Relaxed structures from a DFT study of a single Cu adatom on Mo(110) with Sn in a quarter of its top layer

They can include metastable forms and reference structures, such as a clean host or a free molecule. Learned potentials proposed many of the starting structures, and made any amorphous part.

A clean slab (Mo60Sn4), relaxed in r2SCAN+rVV10 with the first 32 atoms held:
64
Lattice="10.8887 0 0 -3.6296 10.266 0 0 0 22.2" pbc="T T F"
Mo 0 0 2
Mo 2.722 0 2
Mo 5.444 0 2
Mo 8.166 0 2
Mo -0.907 2.567 2
Mo 1.815 2.567 2
Mo 4.537 2.567 2
Mo 7.259 2.567 2
Mo -1.815 5.133 2
Mo 0.907 5.133 2
Mo 3.63 5.133 2
Mo 6.352 5.133 2
Mo -2.722 7.699 2
Mo 0 7.699 2
Mo 2.722 7.699 2
Mo 5.444 7.699 2
Mo 0.907 1.283 4.223
Mo 3.63 1.283 4.223
Mo 6.352 1.283 4.223
Mo 9.074 1.283 4.223
Mo 0 3.85 4.223
Mo 2.722 3.85 4.223
Mo 5.444 3.85 4.223
Mo 8.166 3.85 4.223
Mo -0.907 6.416 4.223
Mo 1.815 6.416 4.223
Mo 4.537 6.416 4.223
Mo 7.259 6.416 4.223
Mo -1.815 8.983 4.223
Mo 0.907 8.983 4.223
Mo 3.63 8.983 4.223
Mo 6.352 8.983 4.223
Mo 1.823 2.579 6.444
Mo 7.268 2.579 6.444
Mo 3.621 5.121 6.444
Mo 9.065 5.121 6.444
Mo 0.009 7.712 6.444
Mo 5.453 7.712 6.444
Mo 1.806 10.254 6.444
Mo 7.25 10.254 6.444
Mo 2.68 0.03 6.457
Mo 8.124 0.03 6.457
Mo -0.865 2.537 6.457
Mo 4.579 2.537 6.457
Mo 0.865 5.163 6.457
Mo 6.309 5.163 6.457
Mo -2.68 7.67 6.457
Mo 2.764 7.67 6.457
Mo 3.63 1.283 8.557
Mo 9.074 1.283 8.557
Mo 0 3.85 8.557
Mo 2.722 3.85 8.569
Mo 5.444 3.85 8.557
Mo 8.166 3.85 8.569
Mo 1.815 6.416 8.557
Mo 7.259 6.416 8.557
Mo -1.815 8.983 8.557
Mo 0.907 8.983 8.569
Mo 3.63 8.983 8.557
Mo 6.352 8.983 8.569
Sn 0.907 1.283 9.147
Sn 6.352 1.283 9.147
Sn -0.907 6.416 9.147
Sn 4.537 6.416 9.147

A clean slab (Mo60Sn4), relaxed in PBEsol with the first 32 atoms held:
64
Lattice="10.8412 0 0 -3.6138 10.2212 0 0 0 22.1032" pbc="T T F"
Mo 0 0 1.991
Mo 2.71 0 1.991
Mo 5.421 0 1.991
Mo 8.131 0 1.991
Mo -0.903 2.555 1.991
Mo 1.807 2.555 1.991
Mo 4.517 2.555 1.991
Mo 7.228 2.555 1.991
Mo -1.807 5.111 1.991
Mo 0.903 5.111 1.991
Mo 3.614 5.111 1.991
Mo 6.324 5.111 1.991
Mo -2.71 7.666 1.991
Mo 0 7.666 1.991
Mo 2.71 7.666 1.991
Mo 5.421 7.666 1.991
Mo 0.903 1.278 4.204
Mo 3.614 1.278 4.204
Mo 6.324 1.278 4.204
Mo 9.034 1.278 4.204
Mo 0 3.833 4.204
Mo 2.71 3.833 4.204
Mo 5.421 3.833 4.204
Mo 8.131 3.833 4.204
Mo -0.903 6.388 4.204
Mo 1.807 6.388 4.204
Mo 4.517 6.388 4.204
Mo 7.228 6.388 4.204
Mo -1.807 8.944 4.204
Mo 0.903 8.944 4.204
Mo 3.614 8.944 4.204
Mo 6.324 8.944 4.204
Mo 2.671 0.028 6.421
Mo 8.092 0.028 6.421
Mo -0.865 2.528 6.421
Mo 4.556 2.528 6.421
Mo 1.814 2.565 6.415
Mo 7.234 2.565 6.415
Mo 0.864 5.138 6.421
Mo 3.607 5.101 6.415
Mo 6.285 5.138 6.421
Mo 9.027 5.101 6.415
Mo -2.671 7.638 6.421
Mo 2.749 7.638 6.421
Mo 0.007 7.676 6.415
Mo 5.428 7.676 6.415
Mo 1.8 10.211 6.415
Mo 7.22 10.211 6.415
Mo 3.614 1.278 8.511
Mo 9.034 1.278 8.511
Mo 0 3.833 8.511
Mo 2.71 3.833 8.526
Mo 5.421 3.833 8.511
Mo 8.131 3.833 8.526
Mo 1.807 6.388 8.511
Mo 7.228 6.388 8.511
Mo -1.807 8.944 8.511
Mo 0.903 8.944 8.526
Mo 3.614 8.944 8.511
Mo 6.324 8.944 8.526
Sn 0.903 1.278 9.128
Sn 6.324 1.278 9.128
Sn -0.903 6.388 9.128
Sn 4.517 6.388 9.128

A clean slab (Mo60Sn4), relaxed in RPBE with the first 32 atoms held:
64
Lattice="10.9981 0 0 -3.666 10.3691 0 0 0 22.4231" pbc="T T F"
Mo 0 0 2.02
Mo 2.749 0 2.02
Mo 5.499 0 2.02
Mo 8.249 0 2.02
Mo -0.916 2.592 2.02
Mo 1.833 2.592 2.02
Mo 4.583 2.592 2.02
Mo 7.332 2.592 2.02
Mo -1.833 5.185 2.02
Mo 0.916 5.185 2.02
Mo 3.666 5.185 2.02
Mo 6.416 5.185 2.02
Mo -2.749 7.777 2.02
Mo 0 7.777 2.02
Mo 2.75 7.777 2.02
Mo 5.499 7.777 2.02
Mo 0.916 1.296 4.265
Mo 3.666 1.296 4.265
Mo 6.416 1.296 4.265
Mo 9.165 1.296 4.265
Mo 0 3.888 4.265
Mo 2.749 3.888 4.265
Mo 5.499 3.888 4.265
Mo 8.249 3.888 4.265
Mo -0.916 6.481 4.265
Mo 1.833 6.481 4.265
Mo 4.582 6.481 4.265
Mo 7.332 6.481 4.265
Mo -1.833 9.073 4.265
Mo 0.916 9.073 4.265
Mo 3.666 9.073 4.265
Mo 6.416 9.073 4.265
Mo 2.707 0.03 6.518
Mo 8.206 0.03 6.518
Mo -0.874 2.562 6.518
Mo 1.841 2.604 6.509
Mo 4.625 2.562 6.518
Mo 7.34 2.604 6.509
Mo 0.874 5.215 6.518
Mo 3.658 5.173 6.509
Mo 6.373 5.215 6.518
Mo 9.157 5.173 6.509
Mo -2.707 7.747 6.518
Mo 2.792 7.747 6.518
Mo 0.008 7.788 6.509
Mo 5.507 7.788 6.509
Mo 1.825 10.357 6.509
Mo 7.324 10.357 6.509
Mo 3.666 1.296 8.632
Mo 9.165 1.296 8.632
Mo 0 3.888 8.632
Mo 2.749 3.888 8.645
Mo 5.499 3.888 8.632
Mo 8.249 3.888 8.645
Mo 1.833 6.481 8.632
Mo 7.332 6.481 8.632
Mo -1.833 9.073 8.632
Mo 0.916 9.073 8.645
Mo 3.666 9.073 8.632
Mo 6.416 9.073 8.645
Sn 0.916 1.296 9.299
Sn 6.416 1.296 9.299
Sn -0.916 6.481 9.299
Sn 4.582 6.481 9.299
